Relaxed point defects in IAg (P4/nmm)

Each is one defect in a periodic cell, named by the atoms that it adds and removes. Nearby atoms may have rearranged, and its site needn't be the most stable one. Unless it was free, the lattice is the bulk crystal's, which may come from another functional.

One I vacancy (Ag24I23, charge +1), relaxed in r2SCAN+rVV10:
47
Lattice="-4.3931 -8.7862 -6.441 4.3931 -8.7862 6.441 -8.7862 4.3931 6.441" pbc="T T T"
I -9.762 -5.62 -1.903
I -5.443 -5.515 -1.852
I -5.493 -9.883 -1.846
Ag -5.537 -12.051 0.049
Ag -3.326 -9.838 0.047
Ag -3.291 -5.575 0.042
Ag -5.642 -3.318 0.035
Ag -3.414 -14.128 0.093
Ag -1.239 -11.926 0.099
Ag -9.766 -7.853 0.142
Ag -5.436 -7.724 0.058
Ag -1.098 -7.694 0.06
Ag -7.548 -5.644 0.094
Ag -1.268 -3.439 0.114
Ag -3.409 -1.288 0.089
I 1.099 -12.221 1.876
I 1.106 -7.687 1.902
I -7.823 -3.282 1.915
I 1.057 -3.168 1.891
I -3.088 1.072 1.885
I -3.342 -12.039 1.985
I -7.629 -7.724 1.986
I -3.264 -7.687 1.959
I -3.411 -3.37 1.97
I -10.02 -9.76 4.497
I -5.382 -9.784 4.54
I -1.076 -9.913 4.552
I -9.917 -5.456 4.586
I -5.54 -5.457 4.617
I -1.142 -5.493 4.607
I -9.877 -1.122 4.588
I -5.501 -1.115 4.601
Ag 2.47 -7.708 5.815
Ag -4.691 -12.094 5.9
Ag -7.703 -9.082 5.857
Ag -7.699 2.488 5.875
Ag -0.877 -7.71 6.45
Ag -3.141 -9.733 6.514
Ag -7.719 -5.55 6.513
Ag -3.322 -5.358 6.475
Ag -5.46 -3.266 6.521
Ag -3.274 -1.149 6.485
Ag -7.696 -1.04 6.51
Ag -5.332 -7.546 6.557
I -3.142 -7.616 8.358
I -3.288 -3.268 8.432
I -5.6 -5.633 10.927

One I vacancy (Ag24I23, charge -1), relaxed in r2SCAN+rVV10:
47
Lattice="-4.3931 -8.7862 -6.441 4.3931 -8.7862 6.441 -8.7862 4.3931 6.441" pbc="T T T"
I -9.842 -5.529 -1.958
I -5.479 -9.877 -1.882
I -5.449 -5.499 -1.892
Ag -3.253 -14.287 -0.028
Ag -1.109 -12.134 -0.047
Ag -3.273 -9.912 -0.015
Ag -5.505 -7.679 -0.005
Ag -1.084 -7.69 -0.014
Ag -9.895 -7.619 -0.035
Ag -7.742 -5.485 -0.049
Ag -3.276 -5.472 -0.003
Ag -5.557 -3.296 0.018
Ag -1.108 -3.237 -0.03
Ag -12.069 -5.161 0.126
Ag -0.791 -16.499 0.158
Ag -10.167 -3.298 0.163
I 1.099 -12.233 1.807
I -3.284 -7.686 1.847
I -7.789 -3.295 1.835
I 1.079 -3.16 1.821
I -3.295 -12.082 1.872
I -7.685 -7.692 1.86
I 1.1 -7.696 1.852
I -3.327 -3.296 1.864
I -9.94 -9.861 4.499
I -5.465 -9.849 4.504
I -9.893 -5.462 4.541
I -1.083 -9.9 4.564
I -5.523 -5.47 4.576
I -1.126 -5.502 4.571
I -9.887 -1.11 4.554
I -5.502 -1.11 4.571
Ag -3.346 -9.891 6.395
Ag 1.159 -9.882 6.4
Ag -5.477 -7.745 6.417
Ag -3.323 -5.485 6.447
Ag -1.099 -3.306 6.439
Ag -3.3 -1.096 6.437
Ag -1.01 -7.714 6.47
Ag -7.708 -5.57 6.486
Ag -5.463 -3.289 6.456
Ag -7.695 -1.025 6.489
Ag -7.686 -10.239 6.566
I -3.248 -7.692 8.29
I 1.237 -7.701 8.272
I -3.279 -3.284 8.325
I -5.538 -5.547 10.937

One interstitial I atom (Ag24I25, charge +1), loosely relaxed in r2SCAN+rVV10:
49
Lattice="-4.3931 -8.7862 -6.441 4.3931 -8.7862 6.441 -8.7862 4.3931 6.441" pbc="T T T"
I -9.768 -5.628 -2.046
I -5.497 -9.824 -1.892
I -5.485 -5.458 -1.874
I -0.847 -5.515 -1.11
Ag -5.575 -3.228 -0.069
Ag -1.296 -12.105 0.026
Ag -3.383 -9.904 0.015
Ag -9.679 -7.695 -0.023
Ag -5.484 -7.693 0.013
Ag -7.624 -5.611 -0.012
Ag -3.559 -5.376 0.201
Ag -1.08 -8.173 0.305
Ag -1.32 -2.984 0.312
I -12.32 -3.423 0.745
I 1.003 -12.074 1.794
I -7.687 -3.373 1.818
I -3.382 -12.068 1.925
I -7.654 -7.727 1.933
I -3.326 -7.664 1.908
I 1.084 -3.148 1.871
I 1.155 -7.792 1.985
I -3.472 -3.2 2.026
I -11.052 -2.297 3.061
I -10.044 -9.787 4.409
I -5.451 -9.836 4.48
I -1.174 -9.841 4.487
I -5.449 -5.519 4.539
I -1.202 -5.46 4.54
I -9.844 -5.573 4.616
I -5.506 -1.162 4.626
Ag 2.557 -7.722 5.808
Ag -7.653 2.644 5.888
Ag -7.757 -9.379 6.012
Ag -5.054 -12.143 6.055
Ag -3.292 -9.857 6.42
Ag -1.16 -7.65 6.421
Ag -7.56 -5.503 6.414
Ag 0.953 -5.373 6.412
Ag -1.149 -3.254 6.414
Ag 0.84 -9.915 6.476
Ag -5.441 -7.665 6.461
Ag -3.289 -5.544 6.522
Ag -5.383 -3.441 6.491
Ag -3.262 -1.163 6.476
Ag -7.047 -1.108 6.977
I 1.112 -7.653 8.236
I -3.319 -7.782 8.356
I -3.26 -3.337 8.385
I -5.639 -5.707 10.905

One interstitial I atom (Ag24I25, charge -1), loosely relaxed in r2SCAN+rVV10:
49
Lattice="-4.3931 -8.7862 -6.441 4.3931 -8.7862 6.441 -8.7862 4.3931 6.441" pbc="T T T"
I -3.634 -8.088 -4.508
I -5.427 -5.48 -1.915
I -5.529 -9.899 -1.823
I -1.153 -5.518 -1.353
Ag -1.051 -16.391 -0.107
Ag -1.239 -12.21 -0.135
Ag -11.931 -5.484 -0.128
Ag -7.711 -5.481 -0.059
Ag -5.363 -3.177 -0.05
Ag -3.286 -9.909 -0.01
Ag -5.501 -7.65 -0.009
Ag -1.067 -7.952 0.2
Ag -3.558 -5.454 0.24
Ag -0.89 -3.083 0.169
I -3.436 -12.165 1.764
I -7.705 -7.714 1.835
I 0.669 -11.741 1.852
I -3.328 -7.742 1.924
I 1.171 -7.66 1.939
I -7.261 -3.609 1.938
I -3.165 -3.201 1.944
I 1.276 -3.279 1.974
I -5.524 -9.92 4.122
I -9.899 -9.916 4.43
I -5.39 -14.249 4.486
I -1.093 -9.832 4.538
I -9.885 -5.458 4.536
I -5.451 -5.546 4.495
I -1.103 -5.496 4.496
I -5.543 -1.085 4.481
Ag -7.679 -9.924 6.151
Ag -3.342 -9.831 6.171
Ag -5.427 -12.112 6.266
Ag -5.473 -7.631 6.334
Ag 1.076 -5.574 6.338
Ag -5.533 -3.294 6.345
Ag 1.167 -9.869 6.42
Ag -1.21 -7.753 6.43
Ag -3.359 -5.503 6.381
Ag -7.585 -5.417 6.358
Ag -1.296 -3.35 6.398
Ag -3.371 -1.091 6.391
Ag -5.461 1.119 6.364
Ag -7.5 -1.039 6.563
I -5.505 -9.889 8.017
I 1.095 -7.681 8.263
I -3.431 -3.249 8.289
I -3.005 -7.284 8.481
I -5.491 -5.554 10.966

One interstitial Ag atom (Ag25I24, charge +1), loosely relaxed in r2SCAN+rVV10:
49
Lattice="-4.3931 -8.7862 -6.441 4.3931 -8.7862 6.441 -8.7862 4.3931 6.441" pbc="T T T"
I -3.323 -7.704 -4.557
I -5.495 -9.894 -1.882
I -9.901 -5.506 -1.901
I -5.522 -5.485 -1.892
Ag -3.303 -14.264 0.008
Ag -5.465 -12.074 0.008
Ag -1.13 -12.096 -0.023
Ag -7.679 -9.881 0.004
Ag -3.319 -9.898 -0.005
Ag -9.868 -7.697 0.001
Ag -5.498 -7.717 -0.007
Ag -7.707 -5.529 -0.026
Ag -5.477 -3.286 -0.036
Ag -1.096 -7.834 0.074
Ag -3.437 -5.498 0.064
Ag -1.117 -3.161 0.085
I -3.262 -12.081 1.894
I 1.09 -12.066 1.872
I -7.685 -7.679 1.883
I -3.292 -7.691 1.882
I 1.12 -7.708 1.88
I -7.674 -3.311 1.865
I -3.33 -3.293 1.894
I 1.108 -3.276 1.884
I -9.9 -9.89 4.539
I -5.495 -9.889 4.507
I -1.095 -9.883 4.543
I -9.878 -5.511 4.55
I -5.486 -5.483 4.55
I -5.481 -1.092 4.548
I -1.094 -5.488 4.555
I -9.883 -1.104 4.801
Ag -5.502 -12.104 6.379
Ag -7.71 -9.888 6.369
Ag -3.281 -9.877 6.366
Ag 1.089 -9.87 6.449
Ag -5.481 -7.671 6.371
Ag -1.043 -7.682 6.413
Ag 3.25 -7.674 6.424
Ag -7.673 -5.477 6.405
Ag -3.284 -5.445 6.409
Ag -5.459 -3.284 6.445
Ag -7.684 3.282 6.412
Ag -7.542 -1.092 6.523
Ag -5.493 -9.885 8.3
I -3.263 -7.664 8.309
I 1.1 -7.681 8.327
I -3.28 -3.304 8.318
I -5.494 -5.47 10.995

I in place of one Ag atom (Ag23I25, charge -1, atomic moments summing to 0.7 μB), loosely relaxed in r2SCAN+rVV10:
48
Lattice="-4.3931 -8.7862 -6.441 4.3931 -8.7862 6.441 -8.7862 4.3931 6.441" pbc="T T T"
I -3.444 -7.897 -4.158
I -5.602 -5.479 -1.967
I -5.643 -9.998 -1.859
I -9.782 -6.021 -1.937
I -1.292 -14.365 -1.67
Ag -3.304 -5.276 -0.351
Ag -0.789 -7.668 -0.325
Ag -5.566 -7.661 -0.091
Ag -3.426 -10.021 -0.047
Ag -7.808 -5.556 0.021
Ag -5.6 -3.37 0.029
Ag -1.055 -3.398 -0.027
Ag -3.055 -1.196 -0.029
Ag -0.925 -16.716 0.126
Ag -11.518 -5.171 0.137
Ag -1.262 -12.168 0.191
Ag -9.828 -7.853 0.213
I -3.087 -7.546 1.424
I -7.829 -3.375 1.796
I -3.312 -3.374 1.819
I 1.044 -7.651 1.921
I 1.07 -3.272 1.873
I -3.461 -12.026 2.029
I 1.079 -12.002 1.954
I -7.573 -7.79 1.959
I -4.684 -8.9 4.317
I -9.786 -1.071 4.385
I -5.608 -5.254 4.521
I -5.538 -1.198 4.531
I -0.86 -9.96 4.595
I -9.9 -5.691 4.604
I -1.216 -5.521 4.551
I -6.237 -11.434 5.408
Ag -1.15 -7.74 6.391
Ag -3.458 -5.461 6.413
Ag -7.653 -1.056 6.44
Ag -3.164 -9.982 6.502
Ag -5.63 -7.524 6.54
Ag -7.686 -5.451 6.454
Ag -1.229 -3.364 6.483
Ag -3.4 -1.184 6.487
Ag 0.853 -5.448 6.591
Ag -5.519 -3.241 6.574
Ag -8.066 -9.957 6.957
I 1.068 -7.777 8.25
I -3.297 -7.674 8.264
I -3.349 -3.354 8.412
I -5.231 -5.58 11.05

One Ag vacancy (Ag47I48, charge -1), relaxed in r2SCAN+rVV10:
95
Lattice="0 8.7862 12.8819 8.7862 -13.1794 0 8.7862 13.1794 0" pbc="T T T"
Ag 7.723 -7.729 0
Ag 5.49 -5.473 0.002
Ag 9.897 -5.503 0.003
Ag 12.08 -3.286 0.006
Ag 5.444 -1.038 0.001
Ag 7.598 1.102 0.047
Ag 12.082 1.094 0.017
Ag 16.555 1.092 0.049
Ag 7.654 5.457 -0.001
Ag 5.497 7.685 0.001
Ag 9.898 7.705 0.005
Ag 7.728 9.918 0.009
I 1.173 1.095 1.844
I 5.406 1.108 1.841
I 9.893 -7.682 1.873
I 5.485 -3.298 1.878
I 9.875 -3.288 1.865
I 14.284 -3.285 1.868
I 9.875 1.095 1.874
I 14.283 1.096 1.883
I 5.482 5.504 1.871
I 9.879 5.486 1.862
I 14.282 5.484 1.858
I 9.898 9.879 1.879
I 7.697 -5.492 4.568
I 3.301 -1.092 4.567
I 7.687 -1.093 4.558
I 12.083 -1.097 4.578
I 3.298 3.301 4.56
I 7.684 3.295 4.561
I 12.085 3.293 4.568
I 16.484 3.298 4.562
I 3.299 7.692 4.57
I 7.697 7.689 4.569
I 12.088 7.681 4.567
I 7.697 12.085 4.564
Ag 9.893 -5.49 6.447
Ag 7.698 -3.284 6.439
Ag 5.498 -1.091 6.436
Ag 9.874 -1.101 6.441
Ag 3.292 1.108 6.44
Ag 7.683 1.103 6.441
Ag 1.109 3.297 6.435
Ag 5.488 3.302 6.439
Ag 9.877 3.283 6.435
Ag 14.292 3.292 6.438
Ag 3.292 5.485 6.443
Ag 7.674 5.482 6.441
Ag 12.079 5.484 6.444
Ag 16.482 5.483 6.448
Ag 5.498 7.688 6.441
Ag 9.89 7.692 6.443
Ag 14.289 7.686 6.436
Ag 7.678 9.894 6.443
Ag 12.077 9.893 6.433
Ag 5.506 12.08 6.44
Ag 9.89 12.087 6.436
Ag 7.678 14.283 6.441
Ag 12.073 -3.297 6.452
Ag 12.077 1.1 6.455
I 9.88 -3.293 8.32
I 5.487 1.103 8.316
I 9.877 1.095 8.321
I 14.276 1.098 8.321
I 1.101 5.491 8.319
I 5.488 5.493 8.321
I 9.879 5.486 8.31
I 14.276 5.489 8.317
I 5.488 9.886 8.316
I 9.884 9.89 8.312
I 14.275 9.885 8.306
I 9.882 14.281 8.315
I 7.688 -1.114 11.003
I 3.298 3.304 11.017
I 7.694 3.292 11.025
I 12.087 3.299 11.019
I 7.693 7.701 11.006
I 12.086 7.694 11.012
I 16.476 7.696 11.008
I 3.303 7.768 11.034
I 3.294 12.01 11.032
I 7.694 12.073 11.001
I 12.085 12.073 11.012
I 7.697 16.477 11.024
Ag 12.08 1.016 12.841
Ag 3.298 5.586 12.846
Ag 9.942 -1.158 12.879
Ag 7.653 5.525 12.88
Ag 1.164 7.744 12.876
Ag 9.866 7.704 12.873
Ag 14.306 7.709 12.879
Ag 5.439 12.037 12.873
Ag 9.866 12.062 12.876
Ag 14.302 12.055 12.877
Ag 12.081 14.276 12.878
